Relaxed structures from a DFT study of these cases:
- HfCl4 adsorbed on 4H-SiC(0001), with one H on each top Si atom
- the reaction Si-H* + HfCl4 → Si-Cl* + HfHCl3 on 4H-SiC(0001), with one H on each top Si atom
- the reaction Si-H* + HfCl4 → Si-HfCl3* + HCl on 4H-SiC(0001), with one H on each top Si atom

They can include metastable forms and reference structures, such as a clean host or a free molecule. Learned potentials proposed many of the starting structures, and made any amorphous part.

A slab (C48Cl4H24HfSi48), relaxed in r2SCAN+rVV10 with the first 36 atoms held:
125
Lattice="10.6518 0 0 -5.3259 9.2248 0 0 0 30" pbc="T T F"
H 0 0 6
H 5.326 0 6
H 2.663 1.537 6
H 7.989 1.537 6
H 0 3.075 6
H 5.326 3.075 6
H -2.663 4.612 6
H 2.663 4.612 6
H 0 6.15 6
H 5.326 6.15 6
H -2.663 7.687 6
H 2.663 7.687 6
C 0 0 7.098
C 5.326 0 7.098
C 2.663 1.537 7.098
C 7.989 1.537 7.098
C 0 3.075 7.098
C 5.326 3.075 7.098
C -2.663 4.612 7.098
C 2.663 4.612 7.098
C 0 6.15 7.098
C 5.326 6.15 7.098
C -2.663 7.687 7.098
C 2.663 7.687 7.098
Si 3.551 0 7.729
Si 8.876 0 7.729
Si 0.888 1.537 7.729
Si 6.214 1.537 7.729
Si -1.775 3.075 7.729
Si 3.551 3.075 7.729
Si 0.888 4.612 7.729
Si 6.214 4.612 7.729
Si -1.775 6.15 7.729
Si 3.551 6.15 7.729
Si -4.438 7.687 7.729
Si 0.888 7.687 7.729
C 3.551 0 9.617
C 8.877 0 9.617
C 0.888 1.537 9.617
C 6.214 1.537 9.617
C -1.775 3.075 9.617
C 3.551 3.075 9.617
C 0.888 4.612 9.617
C 6.214 4.612 9.617
C -1.775 6.15 9.617
C 3.551 6.15 9.617
C -4.438 7.687 9.617
C 0.888 7.687 9.617
Si 0 0 10.246
Si 5.326 0 10.246
Si 2.663 1.537 10.246
Si 7.989 1.537 10.246
Si 0 3.075 10.246
Si 5.326 3.075 10.246
Si -2.663 4.612 10.246
Si 2.663 4.612 10.246
Si 0 6.149 10.246
Si 5.326 6.15 10.246
Si -2.663 7.687 10.246
Si 2.663 7.687 10.246
C 0 0 12.129
C 5.326 0 12.129
C 2.663 1.537 12.129
C 7.989 1.537 12.13
C 0 3.074 12.13
C 5.326 3.075 12.129
C -2.662 4.612 12.129
C 2.663 4.612 12.129
C 0 6.149 12.13
C 5.326 6.149 12.129
C -2.662 7.687 12.129
C 2.663 7.687 12.129
Si 1.776 -0.001 12.763
Si 7.102 -0.001 12.764
Si -0.887 1.537 12.765
Si 4.439 1.537 12.764
Si 1.776 3.075 12.764
Si 7.101 3.075 12.764
Si -0.887 4.612 12.765
Si 4.439 4.612 12.764
Si -3.55 6.15 12.764
Si 1.776 6.15 12.763
Si -0.887 7.687 12.764
Si 4.439 7.687 12.764
C 7.102 0 14.656
C -0.887 1.537 14.659
C 4.439 1.537 14.656
C 1.776 3.074 14.658
C 7.101 3.075 14.654
C -0.887 4.612 14.659
C 4.439 4.612 14.656
C -3.55 6.15 14.656
C 1.776 6.15 14.654
C -0.887 7.687 14.656
C 4.438 7.687 14.656
C -3.55 9.223 14.654
Si 5.326 0 15.273
Si 2.664 1.535 15.273
Si 7.987 1.538 15.273
Si 0 3.074 15.269
Si 5.326 3.075 15.273
Si 2.664 4.614 15.273
Si 7.987 4.611 15.273
Si 5.326 6.149 15.273
Si 0.002 6.151 15.273
Si -2.662 7.686 15.273
Si 2.664 7.687 15.274
Si -5.324 9.223 15.273
H 5.326 0 16.764
H 2.663 1.528 16.762
H 7.981 1.542 16.762
H 0 3.074 16.765
H 5.326 3.074 16.764
H 2.663 4.62 16.762
H 7.982 4.608 16.762
H 5.327 6.149 16.764
H 0.008 6.154 16.762
H -2.662 7.686 16.764
H 2.664 7.688 16.764
H -5.318 9.219 16.762
Cl 9.561 1.179 19.413
Cl 2.183 3.075 19.411
Cl -1.095 4.962 19.411
Hf -0.001 3.073 20.141
Cl 0 3.073 22.439

A slab (C48Cl4H24HfSi48), relaxed in r2SCAN+rVV10 with the first 36 atoms held:
125
Lattice="10.6518 0 0 -5.3259 9.2248 0 0 0 30" pbc="T T F"
H 0 0 6
H 5.326 0 6
H 2.663 1.537 6
H 7.989 1.537 6
H 0 3.075 6
H 5.326 3.075 6
H -2.663 4.612 6
H 2.663 4.612 6
H 0 6.15 6
H 5.326 6.15 6
H -2.663 7.687 6
H 2.663 7.687 6
C 0 0 7.098
C 5.326 0 7.098
C 2.663 1.537 7.098
C 7.989 1.537 7.098
C 0 3.075 7.098
C 5.326 3.075 7.098
C -2.663 4.612 7.098
C 2.663 4.612 7.098
C 0 6.15 7.098
C 5.326 6.15 7.098
C -2.663 7.687 7.098
C 2.663 7.687 7.098
Si 3.551 0 7.729
Si 8.876 0 7.729
Si 0.888 1.537 7.729
Si 6.214 1.537 7.729
Si -1.775 3.075 7.729
Si 3.551 3.075 7.729
Si 0.888 4.612 7.729
Si 6.214 4.612 7.729
Si -1.775 6.15 7.729
Si 3.551 6.15 7.729
Si -4.438 7.687 7.729
Si 0.888 7.687 7.729
C 3.551 0 9.617
C 8.876 0 9.617
C 0.888 1.537 9.617
C 6.214 1.537 9.617
C -1.775 3.075 9.617
C 3.551 3.075 9.617
C 0.887 4.612 9.617
C 6.213 4.612 9.617
C -1.775 6.15 9.617
C 3.551 6.15 9.617
C -4.438 7.687 9.617
C 0.888 7.687 9.617
Si 0 0 10.246
Si 5.326 0 10.246
Si 2.663 1.537 10.246
Si 7.989 1.537 10.247
Si 0 3.075 10.246
Si 5.326 3.075 10.246
Si -2.663 4.612 10.246
Si 2.663 4.612 10.246
Si 0 6.149 10.246
Si 5.326 6.15 10.246
Si -2.663 7.687 10.246
Si 2.663 7.687 10.246
C 0 0 12.13
C 5.326 -0.001 12.129
C 2.663 1.537 12.129
C 7.989 1.537 12.13
C 0 3.074 12.13
C 5.326 3.074 12.129
C -2.663 4.612 12.129
C 2.663 4.612 12.129
C 0 6.149 12.129
C 5.326 6.149 12.129
C -2.663 7.687 12.129
C 2.663 7.687 12.129
Si 1.775 0 12.764
Si 7.101 -0.001 12.764
Si -0.888 1.537 12.765
Si 4.438 1.537 12.764
Si 1.775 3.075 12.764
Si 7.101 3.074 12.765
Si -0.888 4.612 12.765
Si 4.438 4.611 12.764
Si -3.55 6.149 12.764
Si 1.775 6.149 12.764
Si -0.888 7.686 12.764
Si 4.438 7.686 12.764
C 7.1 -0.001 14.655
C -0.888 1.537 14.658
C 4.437 1.538 14.655
C 1.776 3.075 14.656
C 7.101 3.074 14.658
C -0.888 4.612 14.656
C 4.438 4.611 14.656
C -3.55 6.149 14.655
C 1.775 6.149 14.657
C -0.888 7.686 14.655
C 4.438 7.686 14.656
C -3.551 9.224 14.657
Si 5.324 0 15.271
Si 2.662 1.537 15.274
Si 7.988 1.536 15.273
Si 0.001 3.075 15.273
Si 5.326 3.074 15.274
Si -2.663 4.612 15.274
Si 2.663 4.612 15.274
Si 0 6.15 15.274
Si 5.327 6.148 15.272
Si -2.663 7.686 15.274
Si 2.662 7.688 15.271
Si 5.326 9.223 15.272
H 5.319 0 16.76
H 2.662 1.536 16.765
H 7.985 1.533 16.764
H 0.004 3.081 16.762
H 5.326 3.073 16.765
H -2.662 4.611 16.765
H 2.664 4.613 16.765
H 5.332 6.144 16.76
H 0 6.152 16.765
H -2.663 7.686 16.764
H 2.661 7.692 16.763
H 5.326 9.217 16.763
Cl -0.694 1.691 19.425
Cl 6.587 0.011 19.495
Cl 4.399 7.152 19.466
Hf 3.444 9.108 20.213
Cl 3.488 9.13 22.511

A slab (C48Cl4H24HfSi48), relaxed in r2SCAN+rVV10 with the first 36 atoms held:
125
Lattice="10.6518 0 0 -5.3259 9.2248 0 0 0 30" pbc="T T F"
H 0 0 6
H 5.326 0 6
H 2.663 1.537 6
H 7.989 1.537 6
H 0 3.075 6
H 5.326 3.075 6
H -2.663 4.612 6
H 2.663 4.612 6
H 0 6.15 6
H 5.326 6.15 6
H -2.663 7.687 6
H 2.663 7.687 6
C 0 0 7.098
C 5.326 0 7.098
C 2.663 1.537 7.098
C 7.989 1.537 7.098
C 0 3.075 7.098
C 5.326 3.075 7.098
C -2.663 4.612 7.098
C 2.663 4.612 7.098
C 0 6.15 7.098
C 5.326 6.15 7.098
C -2.663 7.687 7.098
C 2.663 7.687 7.098
Si 3.551 0 7.729
Si 8.876 0 7.729
Si 0.888 1.537 7.729
Si 6.214 1.537 7.729
Si -1.775 3.075 7.729
Si 3.551 3.075 7.729
Si 0.888 4.612 7.729
Si 6.214 4.612 7.729
Si -1.775 6.15 7.729
Si 3.551 6.15 7.729
Si -4.438 7.687 7.729
Si 0.888 7.687 7.729
C 3.551 0 9.617
C 8.877 0 9.617
C 0.888 1.537 9.617
C 6.214 1.537 9.617
C -1.775 3.075 9.617
C 3.551 3.075 9.617
C 0.888 4.612 9.617
C 6.214 4.612 9.617
C -1.775 6.15 9.617
C 3.551 6.15 9.617
C -4.438 7.687 9.617
C 0.888 7.687 9.617
Si 0 0 10.246
Si 5.326 0 10.246
Si 2.663 1.537 10.246
Si 7.989 1.537 10.246
Si 0 3.075 10.246
Si 5.326 3.075 10.246
Si -2.663 4.612 10.246
Si 2.663 4.612 10.246
Si 0 6.15 10.246
Si 5.326 6.15 10.246
Si -2.663 7.687 10.246
Si 2.663 7.687 10.246
C 0 0 12.129
C 5.327 0 12.13
C 2.663 1.537 12.129
C 7.99 1.537 12.129
C 0 3.075 12.13
C 5.327 3.075 12.13
C -2.663 4.612 12.129
C 2.663 4.612 12.129
C 0 6.15 12.129
C 5.326 6.149 12.129
C -2.663 7.687 12.13
C 2.663 7.687 12.129
Si 1.776 0 12.764
Si 7.102 0 12.764
Si -0.887 1.537 12.765
Si 4.439 1.537 12.763
Si 1.776 3.075 12.763
Si 7.102 3.075 12.764
Si -0.888 4.612 12.764
Si 4.439 4.612 12.764
Si -3.55 6.149 12.764
Si 1.775 6.15 12.764
Si -0.887 7.687 12.764
Si 4.438 7.686 12.764
C 1.775 0 14.656
C 7.102 0 14.656
C -0.887 1.537 14.657
C 4.439 1.537 14.656
C 1.776 3.074 14.656
C 7.103 3.075 14.656
C -0.887 4.613 14.656
C 4.438 4.612 14.657
C -3.551 6.149 14.656
C 1.775 6.15 14.656
C -0.887 7.687 14.657
C 4.438 7.686 14.655
Si 5.328 0 15.273
Si 2.663 1.537 15.268
Si 7.99 1.537 15.274
Si 0 3.076 15.273
Si 5.328 3.075 15.273
Si -2.662 4.612 15.273
Si 2.663 4.613 15.273
Si 0 6.15 15.274
Si 5.326 6.149 15.274
Si -2.663 7.686 15.273
Si 2.663 7.687 15.273
Si 5.326 9.223 15.273
H 5.332 0.004 16.762
H 2.663 1.537 16.763
H 7.99 1.537 16.765
H 0.001 3.081 16.762
H 5.332 3.071 16.762
H -2.662 4.612 16.764
H 2.658 4.615 16.762
H 5.326 6.149 16.764
H 0 6.15 16.765
H -2.668 7.684 16.762
H 2.663 7.687 16.764
H 5.327 9.217 16.762
Cl 0.483 1.532 19.424
Cl 3.759 3.423 19.421
Cl -1.567 8.865 19.424
Hf 2.667 1.533 20.153
Cl 2.67 1.534 22.451

A slab (C48Cl4H24HfSi48), relaxed in r2SCAN+rVV10 with the first 36 atoms held:
125
Lattice="10.6518 0 0 -5.3259 9.2248 0 0 0 30" pbc="T T F"
H 0 0 6
H 5.326 0 6
H 2.663 1.537 6
H 7.989 1.537 6
H 0 3.075 6
H 5.326 3.075 6
H -2.663 4.612 6
H 2.663 4.612 6
H 0 6.15 6
H 5.326 6.15 6
H -2.663 7.687 6
H 2.663 7.687 6
C 0 0 7.098
C 5.326 0 7.098
C 2.663 1.537 7.098
C 7.989 1.537 7.098
C 0 3.075 7.098
C 5.326 3.075 7.098
C -2.663 4.612 7.098
C 2.663 4.612 7.098
C 0 6.15 7.098
C 5.326 6.15 7.098
C -2.663 7.687 7.098
C 2.663 7.687 7.098
Si 3.551 0 7.729
Si 8.876 0 7.729
Si 0.888 1.537 7.729
Si 6.214 1.537 7.729
Si -1.775 3.075 7.729
Si 3.551 3.075 7.729
Si 0.888 4.612 7.729
Si 6.214 4.612 7.729
Si -1.775 6.15 7.729
Si 3.551 6.15 7.729
Si -4.438 7.687 7.729
Si 0.888 7.687 7.729
C 3.551 0 9.617
C 8.877 0 9.617
C 0.888 1.538 9.617
C 6.214 1.537 9.617
C -1.775 3.075 9.617
C 3.551 3.075 9.617
C 0.888 4.612 9.617
C 6.214 4.613 9.617
C -1.775 6.15 9.617
C 3.551 6.15 9.617
C -4.438 7.687 9.617
C 0.888 7.687 9.617
Si 0 0 10.246
Si 5.326 0 10.246
Si 2.663 1.537 10.246
Si 7.989 1.538 10.246
Si 0 3.075 10.246
Si 5.326 3.075 10.246
Si -2.663 4.612 10.246
Si 2.663 4.613 10.246
Si 0 6.15 10.246
Si 5.326 6.15 10.246
Si -2.663 7.687 10.246
Si 2.663 7.687 10.246
C 0 0 12.129
C 5.326 0 12.129
C 2.663 1.537 12.129
C 7.989 1.537 12.13
C 0 3.075 12.129
C 5.326 3.075 12.129
C -2.663 4.612 12.13
C 2.663 4.612 12.129
C 0 6.15 12.13
C 5.326 6.15 12.129
C -2.663 7.687 12.13
C 2.664 7.687 12.129
Si 1.775 0 12.765
Si 7.102 0 12.764
Si -0.887 1.538 12.764
Si 4.439 1.537 12.763
Si 1.775 3.075 12.763
Si 7.101 3.075 12.765
Si -0.888 4.612 12.765
Si 4.438 4.613 12.764
Si -3.551 6.15 12.764
Si 1.775 6.15 12.764
Si -0.887 7.687 12.765
Si 4.439 7.687 12.765
C 1.775 0 14.657
C 7.102 0 14.656
C -0.886 1.537 14.656
C 4.438 1.538 14.655
C 1.775 3.075 14.655
C 7.101 3.075 14.658
C -0.887 4.612 14.658
C 4.438 4.613 14.655
C -3.551 6.149 14.656
C 1.775 6.151 14.655
C -0.887 7.688 14.657
C 4.438 7.687 14.658
Si 0 0 15.274
Si 5.327 0.001 15.272
Si 2.663 1.538 15.271
Si 7.99 1.537 15.272
Si 0.001 3.075 15.274
Si 5.325 3.075 15.271
Si -2.663 4.612 15.275
Si 2.662 4.614 15.271
Si 5.326 6.149 15.274
Si 0.001 6.15 15.274
Si -2.663 7.686 15.273
Si 2.663 7.687 15.274
H 0.002 0.001 16.765
H 5.329 0.006 16.763
H 2.665 1.542 16.763
H 7.996 1.535 16.761
H 0.003 3.073 16.765
H 5.32 3.074 16.762
H 2.659 4.618 16.759
H 7.987 4.611 16.766
H 5.326 6.146 16.765
H 0.003 6.151 16.765
H -2.666 7.682 16.762
H 2.66 7.688 16.765
Cl 6.665 1.845 19.466
Cl 3.314 3.567 19.506
Cl -1.831 9.029 19.453
Hf 4.496 1.728 20.226
Cl 4.512 1.695 22.524

A slab (C48Cl4H24HfSi48), relaxed in r2SCAN+rVV10 with the first 36 atoms held:
125
Lattice="10.6518 0 0 -5.3259 9.2248 0 0 0 30" pbc="T T F"
H 0 0 6
H 5.326 0 6
H 2.663 1.537 6
H 7.989 1.537 6
H 0 3.075 6
H 5.326 3.075 6
H -2.663 4.612 6
H 2.663 4.612 6
H 0 6.15 6
H 5.326 6.15 6
H -2.663 7.687 6
H 2.663 7.687 6
C 0 0 7.098
C 5.326 0 7.098
C 2.663 1.537 7.098
C 7.989 1.537 7.098
C 0 3.075 7.098
C 5.326 3.075 7.098
C -2.663 4.612 7.098
C 2.663 4.612 7.098
C 0 6.15 7.098
C 5.326 6.15 7.098
C -2.663 7.687 7.098
C 2.663 7.687 7.098
Si 3.551 0 7.729
Si 8.876 0 7.729
Si 0.888 1.537 7.729
Si 6.214 1.537 7.729
Si -1.775 3.075 7.729
Si 3.551 3.075 7.729
Si 0.888 4.612 7.729
Si 6.214 4.612 7.729
Si -1.775 6.15 7.729
Si 3.551 6.15 7.729
Si -4.438 7.687 7.729
Si 0.888 7.687 7.729
C 3.551 0 9.617
C 8.877 0 9.617
C 0.888 1.537 9.617
C 6.214 1.537 9.617
C -1.775 3.075 9.617
C 3.551 3.075 9.617
C 0.888 4.612 9.617
C 6.214 4.612 9.617
C -1.775 6.15 9.617
C 3.551 6.15 9.617
C -4.438 7.687 9.617
C 0.888 7.687 9.617
Si 0 0 10.246
Si 5.326 0 10.246
Si 2.663 1.537 10.246
Si 7.989 1.538 10.246
Si 0 3.075 10.246
Si 5.326 3.075 10.246
Si -2.663 4.612 10.246
Si 2.663 4.612 10.246
Si 0 6.149 10.246
Si 5.326 6.15 10.246
Si -2.663 7.687 10.246
Si 2.663 7.687 10.246
C 0 0 12.129
C 5.327 0 12.129
C 2.663 1.537 12.129
C 7.989 1.537 12.129
C 0 3.075 12.13
C 5.327 3.075 12.129
C -2.662 4.612 12.13
C 2.663 4.612 12.129
C 0 6.149 12.129
C 5.326 6.15 12.129
C -2.663 7.687 12.129
C 2.663 7.687 12.129
Si 1.776 0 12.764
Si 7.102 0 12.764
Si -0.887 1.537 12.765
Si 4.439 1.538 12.763
Si 1.776 3.075 12.764
Si 7.102 3.075 12.764
Si -0.887 4.612 12.765
Si 4.438 4.612 12.764
Si -3.55 6.15 12.764
Si 1.776 6.15 12.764
Si -0.887 7.687 12.763
Si 4.439 7.687 12.764
C 1.776 -0.001 14.657
C 7.102 0 14.655
C -0.887 1.536 14.657
C 4.439 1.538 14.654
C 1.776 3.074 14.656
C 7.102 3.075 14.657
C -0.887 4.612 14.658
C 4.438 4.612 14.656
C 1.776 6.15 14.657
C -3.55 6.15 14.656
C -0.887 7.688 14.654
C 4.438 7.687 14.655
Si 5.327 0.001 15.27
Si 2.664 1.537 15.274
Si 7.989 1.537 15.274
Si 0.001 3.074 15.274
Si 5.326 3.075 15.274
Si -2.663 4.613 15.273
Si 2.663 4.612 15.274
Si 5.325 6.149 15.272
Si 0 6.151 15.271
Si -2.661 7.687 15.27
Si 2.663 7.688 15.273
Si -5.325 9.223 15.274
H 5.329 0.005 16.758
H 2.666 1.535 16.764
H 7.987 1.536 16.765
H 0.005 3.069 16.763
H 5.326 3.073 16.764
H -2.666 4.616 16.764
H 2.661 4.612 16.764
H 5.32 6.148 16.76
H -0.002 6.157 16.762
H -2.656 7.686 16.762
H 2.662 7.688 16.764
H -5.324 9.22 16.765
Cl -0.798 4.523 19.444
Cl 6.641 6.499 19.469
Cl -0.695 8.29 19.496
Hf -1.835 6.426 20.219
Cl -1.84 6.391 22.518

A slab (C48Cl4H24HfSi48), relaxed in r2SCAN+rVV10 with the first 36 atoms held:
125
Lattice="10.6518 0 0 -5.3259 9.2248 0 0 0 30" pbc="T T F"
H 0 0 6
H 5.326 0 6
H 2.663 1.537 6
H 7.989 1.537 6
H 0 3.075 6
H 5.326 3.075 6
H -2.663 4.612 6
H 2.663 4.612 6
H 0 6.15 6
H 5.326 6.15 6
H -2.663 7.687 6
H 2.663 7.687 6
C 0 0 7.098
C 5.326 0 7.098
C 2.663 1.537 7.098
C 7.989 1.537 7.098
C 0 3.075 7.098
C 5.326 3.075 7.098
C -2.663 4.612 7.098
C 2.663 4.612 7.098
C 0 6.15 7.098
C 5.326 6.15 7.098
C -2.663 7.687 7.098
C 2.663 7.687 7.098
Si 3.551 0 7.729
Si 8.876 0 7.729
Si 0.888 1.537 7.729
Si 6.214 1.537 7.729
Si -1.775 3.075 7.729
Si 3.551 3.075 7.729
Si 0.888 4.612 7.729
Si 6.214 4.612 7.729
Si -1.775 6.15 7.729
Si 3.551 6.15 7.729
Si -4.438 7.687 7.729
Si 0.888 7.687 7.729
C 3.551 0 9.617
C 8.877 0 9.617
C 0.888 1.537 9.617
C 6.214 1.537 9.617
C -1.775 3.075 9.617
C 3.551 3.075 9.617
C 0.888 4.612 9.617
C 6.214 4.612 9.617
C -1.775 6.15 9.617
C 3.551 6.15 9.617
C -4.438 7.687 9.617
C 0.888 7.687 9.617
Si 0 0 10.246
Si 5.326 0 10.246
Si 2.663 1.537 10.246
Si 7.989 1.537 10.246
Si 0 3.075 10.246
Si 5.326 3.075 10.246
Si -2.663 4.612 10.246
Si 2.663 4.612 10.246
Si 0 6.15 10.246
Si 5.326 6.15 10.246
Si -2.663 7.687 10.247
Si 2.663 7.687 10.246
C 0 0 12.129
C 5.326 -0.001 12.129
C 2.663 1.537 12.129
C 7.989 1.537 12.129
C 0 3.075 12.129
C 5.326 3.074 12.129
C -2.663 4.612 12.13
C 2.664 4.612 12.129
C 0 6.149 12.13
C 5.326 6.15 12.129
C -2.663 7.687 12.13
C 2.663 7.687 12.129
Si 1.775 0 12.765
Si 7.101 -0.001 12.764
Si -0.888 1.537 12.763
Si 4.439 1.537 12.764
Si 1.776 3.075 12.763
Si 7.101 3.075 12.764
Si -0.887 4.612 12.765
Si 4.439 4.612 12.764
Si -3.55 6.15 12.765
Si 1.776 6.15 12.764
Si -0.887 7.687 12.765
Si 4.438 7.687 12.764
C 1.775 0 14.659
C -0.888 1.537 14.654
C 4.439 1.537 14.656
C 1.776 3.075 14.655
C 7.101 3.075 14.655
C -0.887 4.611 14.658
C 4.44 4.612 14.655
C -3.55 6.149 14.658
C 1.776 6.15 14.656
C -0.887 7.687 14.658
C 4.438 7.687 14.657
C 1.775 9.224 14.655
Si 5.326 0 15.274
Si 10.65 0 15.273
Si 2.664 1.539 15.273
Si 7.988 1.536 15.271
Si 0 3.073 15.269
Si 5.326 3.075 15.273
Si -2.663 4.611 15.275
Si 2.665 4.613 15.271
Si 0.001 6.149 15.275
Si 5.326 6.149 15.274
Si -2.663 7.687 15.276
Si 2.663 7.687 15.274
H 5.327 0.002 16.765
H 10.644 0.004 16.764
H 2.664 1.547 16.763
H 7.984 1.534 16.758
H 0.001 3.066 16.761
H 5.326 3.075 16.764
H -2.66 4.607 16.766
H 2.67 4.614 16.759
H 0.002 6.146 16.766
H 5.325 6.149 16.765
H -2.662 7.688 16.766
H 2.663 7.688 16.764
Cl 1.656 0.337 19.477
Cl 8.965 2.081 19.52
Cl 1.493 4.11 19.469
Hf 0.499 2.179 20.233
Cl 0.533 2.19 22.531

A slab (C48ClH23Si48), relaxed in r2SCAN+rVV10 with the first 36 atoms held:
120
Lattice="10.6518 0 0 -5.3259 9.2248 0 0 0 30" pbc="T T F"
H 0 0 6
H 5.326 0 6
H 2.663 1.537 6
H 7.989 1.537 6
H 0 3.075 6
H 5.326 3.075 6
H -2.663 4.612 6
H 2.663 4.612 6
H 0 6.15 6
H 5.326 6.15 6
H -2.663 7.687 6
H 2.663 7.687 6
C 0 0 7.098
C 5.326 0 7.098
C 2.663 1.537 7.098
C 7.989 1.537 7.098
C 0 3.075 7.098
C 5.326 3.075 7.098
C -2.663 4.612 7.098
C 2.663 4.612 7.098
C 0 6.15 7.098
C 5.326 6.15 7.098
C -2.663 7.687 7.098
C 2.663 7.687 7.098
Si 3.551 0 7.729
Si 8.877 0 7.729
Si 0.888 1.537 7.729
Si 6.214 1.537 7.729
Si -1.775 3.075 7.729
Si 3.551 3.075 7.729
Si 0.888 4.612 7.729
Si 6.213 4.612 7.729
Si -1.775 6.15 7.729
Si 3.551 6.15 7.729
Si -4.438 7.687 7.729
Si 0.888 7.687 7.729
C 3.55 -0.001 9.616
C 8.876 0 9.617
C 0.887 1.537 9.616
C 6.213 1.538 9.616
C -1.776 3.075 9.616
C 3.551 3.075 9.617
C 0.888 4.612 9.616
C 6.213 4.613 9.617
C -1.775 6.15 9.617
C 3.551 6.15 9.617
C -4.439 7.687 9.617
C 0.888 7.687 9.616
Si 0 0 10.246
Si 5.326 0 10.244
Si 2.663 1.537 10.245
Si 7.988 1.538 10.245
Si 0 3.075 10.244
Si 5.326 3.075 10.246
Si -2.663 4.613 10.246
Si 2.663 4.612 10.246
Si 0.001 6.15 10.245
Si 5.326 6.15 10.247
Si -2.663 7.687 10.246
Si 2.663 7.687 10.246
C -0.001 0 12.13
C 5.326 0 12.126
C 2.662 1.536 12.127
C 7.988 1.539 12.127
C 0 3.075 12.126
C 5.325 3.075 12.13
C -2.663 4.613 12.13
C 2.664 4.612 12.13
C 0.002 6.15 12.127
C 5.326 6.15 12.134
C -2.663 7.687 12.13
C 2.664 7.688 12.13
Si 1.775 0 12.765
Si 7.101 0.001 12.761
Si -0.889 1.539 12.761
Si 4.437 1.536 12.761
Si 1.775 3.074 12.761
Si 7.101 3.075 12.765
Si -0.886 4.612 12.761
Si 4.437 4.611 12.766
Si -3.549 6.15 12.766
Si 1.776 6.15 12.765
Si -0.886 7.687 12.761
Si 4.437 7.689 12.766
C 4.437 1.536 14.65
C 1.775 3.073 14.65
C -0.886 4.613 14.65
C 1.775 0 14.657
C 7.101 0.001 14.65
C -0.889 1.539 14.65
C 7.101 3.076 14.658
C 4.438 4.613 14.666
C 1.776 6.15 14.657
C -3.551 6.15 14.666
C -0.886 7.687 14.65
C 4.439 7.687 14.666
Si 5.326 6.15 15.249
Si 0.001 0.008 15.278
Si 5.326 0 15.269
Si 2.663 1.538 15.271
Si 7.989 1.536 15.272
Si 0 3.075 15.268
Si 5.326 3.067 15.279
Si -2.656 4.608 15.279
Si 2.656 4.609 15.278
Si -0.001 6.15 15.271
Si -2.657 7.692 15.278
Si 2.655 7.69 15.279
H -0.005 0.036 16.765
H 5.326 0 16.758
H 2.666 1.542 16.761
H 7.993 1.531 16.762
H 5.318 3.038 16.765
H 0 3.075 16.758
H -2.628 4.6 16.766
H 2.635 4.59 16.765
H -0.006 6.15 16.761
H -2.63 7.702 16.765
H 2.634 7.709 16.765
Cl 5.326 6.15 17.323

A slab (C48Cl3H23HfSi48), relaxed in r2SCAN+rVV10 with the first 36 atoms held:
123
Lattice="10.6518 0 0 -5.3259 9.2248 0 0 0 30" pbc="T T F"
H 0 0 6
H 5.326 0 6
H 2.663 1.537 6
H 7.989 1.537 6
H 0 3.075 6
H 5.326 3.075 6
H -2.663 4.612 6
H 2.663 4.612 6
H 0 6.15 6
H 5.326 6.15 6
H -2.663 7.687 6
H 2.663 7.687 6
C 0 0 7.098
C 5.326 0 7.098
C 2.663 1.537 7.098
C 7.989 1.537 7.098
C 0 3.075 7.098
C 5.326 3.075 7.098
C -2.663 4.612 7.098
C 2.663 4.612 7.098
C 0 6.15 7.098
C 5.326 6.15 7.098
C -2.663 7.687 7.098
C 2.663 7.687 7.098
Si 3.551 0 7.729
Si 8.877 0 7.729
Si 0.888 1.537 7.729
Si 6.214 1.537 7.729
Si -1.775 3.075 7.729
Si 3.551 3.075 7.729
Si 0.888 4.612 7.729
Si 6.213 4.612 7.729
Si -1.775 6.15 7.729
Si 3.551 6.15 7.729
Si -4.438 7.687 7.729
Si 0.888 7.687 7.729
C 3.55 0.001 9.616
C 8.877 0 9.616
C 0.889 1.537 9.616
C 6.213 1.539 9.62
C -1.773 3.074 9.615
C 3.551 3.075 9.619
C 0.889 4.613 9.62
C 6.213 4.611 9.615
C -1.776 6.15 9.616
C 3.55 6.149 9.615
C -4.439 7.686 9.616
C 0.886 7.688 9.615
Si 0.001 0 10.244
Si 5.324 0.001 10.246
Si 2.663 1.538 10.247
Si 7.99 1.538 10.245
Si 0.002 3.074 10.246
Si 7.989 4.61 10.242
Si 5.324 6.147 10.243
Si 0 6.151 10.245
Si -2.663 7.688 10.244
Si 2.66 7.686 10.242
Si 5.325 3.078 10.252
Si 2.666 4.613 10.252
C 0.001 -0.001 12.127
C 5.323 0.001 12.13
C 2.663 1.538 12.133
C 7.992 1.537 12.129
C 0.003 3.072 12.13
C 5.324 3.081 12.14
C 2.669 4.614 12.14
C 7.99 4.607 12.121
C 5.325 6.148 12.121
C -0.002 6.152 12.129
C -2.663 7.688 12.127
C 2.658 7.686 12.121
Si 1.775 0 12.759
Si 7.099 0.001 12.757
Si -0.886 1.536 12.765
Si 4.438 1.541 12.77
Si 1.779 3.077 12.77
Si 7.101 3.074 12.763
Si -0.886 4.611 12.757
Si 4.446 4.626 12.794
Si 1.774 6.149 12.763
Si 7.097 6.143 12.75
Si -0.89 7.688 12.765
Si 4.435 7.68 12.75
C 7.094 0.006 14.643
C -0.879 4.609 14.643
C -3.545 6.139 14.623
C 4.426 7.686 14.623
C -0.885 1.536 14.671
C 4.437 1.543 14.662
C 1.781 3.076 14.662
C 7.103 3.073 14.653
C 4.453 4.637 14.706
C 1.773 6.15 14.654
C -0.89 7.689 14.671
C -3.554 9.219 14.664
Si -2.654 4.611 15.246
Si -2.677 7.662 15.228
Si 2.658 7.695 15.247
Si 5.31 9.199 15.228
Si 5.327 0.008 15.278
Si 2.664 1.54 15.282
Si 7.983 1.537 15.274
Si 0.006 3.079 15.278
Si 5.33 3.082 15.29
Si 2.668 4.62 15.29
Si 0.002 6.144 15.274
Si 5.355 6.2 15.393
H -2.625 4.619 16.729
H -2.78 7.596 16.747
H 2.652 7.724 16.73
H 5.305 9.077 16.745
H 5.335 0.006 16.768
H 2.662 1.535 16.771
H 7.977 1.529 16.764
H -0.001 3.086 16.768
H 5.348 3.05 16.78
H 2.633 4.62 16.78
H -0.003 6.135 16.765
Hf 5.835 7.015 18.117
Cl -3.768 8.882 19.043
Cl 6.867 5.215 19.091
Cl 3.755 6.942 19.075
